Relaxed surfaces of SmAg4Cd (F-43m)

Miller indices refer to the conventional cell with roughly a = 7.9 Å. A slab's termination, or an adsorbate's site, needn't be the most stable one. Unless it was free, the lattice is the bulk crystal's, which may come from another functional.

A (111) slab (8 Ag, 2 Cd and 2 Sm atoms), relaxed in RPBE with the first 6 atoms held:
12
Lattice="5.6855 0 0 -2.8428 4.9238 0 0 0 23.0056" pbc="T T F"
Cd 2.843 1.641 6.728
Ag 0 3.283 6.921
Sm 0 0 7.676
Ag 2.843 0.006 9.383
Ag 1.426 2.459 9.383
Ag 4.259 2.459 9.383
Cd 0 0 11.079
Ag 2.843 1.641 11.7
Sm 0 3.283 12.267
Ag 1.404 0.811 14.008
Ag 4.282 0.811 14.008
Ag 2.843 3.303 14.008

A (111) slab (8 Ag, 2 Cd and 2 Sm atoms), relaxed in RPBE with the first 6 atoms held:
12
Lattice="5.6855 0 0 -2.8428 4.9238 0 0 0 23.0056" pbc="T T F"
Ag 1.405 0.811 6.493
Ag 4.28 0.811 6.493
Ag 2.843 3.301 6.493
Sm 0 3.283 8.223
Ag 2.843 1.641 8.809
Cd 0 0 9.383
Ag -1.408 2.469 11.105
Ag 1.408 2.469 11.105
Ag 0 4.909 11.105
Sm 0 0 12.815
Ag 0 3.283 13.574
Cd 2.843 1.641 13.748
